Relaxed crystal structures

Sr2CeNb2N6 (I4/mmm), relaxed in r2SCAN:
{"group": "I4/mmm", "cell": {"a": 3.99, "c": 20.618}, "sites": [["Sr", "4e", 0, 0, 0.1857], ["Ce", "2a", 0, 0, 0], ["Nb", "4e", 0, 0, 0.4019], ["N", "4e", 0, 0, 0.3112], ["N", "8g", 0, 0.5, 0.0718]]}
